Relaxed structures from a DFT study of gaseous TaF4(SMe); name: tetrafluoro(methanethiolato)tantalum

They can include metastable forms and fragments. An ion may have rearranged or come apart. Learned potentials proposed many of the starting structures.

The neutral form of TaF4(SMe) (1 C, 4 F, 3 H, 1 S and 1 Ta atoms, singlet), relaxed in ωB97X-D3(BJ):
10
pbc="F F F"
Ta 1.048 -0.356 0.986
F 2.39 -1.446 0.297
F -0.264 -1.586 0.421
F 0.426 -0.47 2.736
F 2.296 0.961 1.464
C -1.294 0.505 -1.244
S 0.124 1.282 -0.41
H -1.715 1.266 -1.9
H -0.97 -0.349 -1.833
H -2.041 0.193 -0.518

The cation of TaF4(SMe) (1 C, 4 F, 3 H, 1 S and 1 Ta atoms, charge +1, doublet), relaxed in ωB97X-D3(BJ):
10
pbc="F F F"
Ta 1.323 0.389 0.833
F -0.133 1.339 1.399
F 2.605 1.606 1.297
F 1.651 0.363 -0.966
F 1.905 -1.008 1.849
C -1.556 -0.471 -0.976
S -0.536 -1.389 0.162
H -1.974 0.394 -0.45
H -0.934 -0.109 -1.802
H -2.351 -1.114 -1.346

The anion of TaF4(SMe) (1 C, 4 F, 3 H, 1 S and 1 Ta atoms, charge -1, doublet), relaxed in ωB97X-D3(BJ):
10
pbc="F F F"
Ta 1.078 -0.309 0.998
F 2.418 -1.352 0.12
F -0.277 -1.665 0.44
F 0.277 -0.286 2.734
F 2.543 0.802 1.744
C -1.321 0.497 -1.272
S 0.11 1.274 -0.44
H -1.741 1.221 -1.976
H -1.009 -0.399 -1.806
H -2.078 0.216 -0.541

The neutral form of TaF3(SMe) (1 C, 3 F, 3 H, 1 S and 1 Ta atoms, doublet), relaxed in ωB97X-D3(BJ):
9
pbc="F F F"
Ta 0.89 0.07 0.946
F 2.152 -0.277 -0.408
F -0.104 1.555 1.54
F 2.076 -0.017 2.403
C -1.026 -0.188 -0.993
S -0.807 -1.39 0.364
H -0.298 0.653 -0.968
H -2.009 0.272 -0.931
H -0.873 -0.677 -1.953

The cation of TaF3(SMe) (1 C, 3 F, 3 H, 1 S and 1 Ta atoms, charge +1, singlet), relaxed in ωB97X-D3(BJ):
9
pbc="F F F"
Ta 0.954 0.104 0.967
F 2.122 0.144 -0.436
F 0.242 1.765 1.232
F 1.751 -0.519 2.471
C -1.035 -0.208 -0.957
S -0.714 -1.324 0.475
H -0.355 0.655 -1.044
H -2.044 0.184 -0.845
H -0.921 -0.801 -1.862
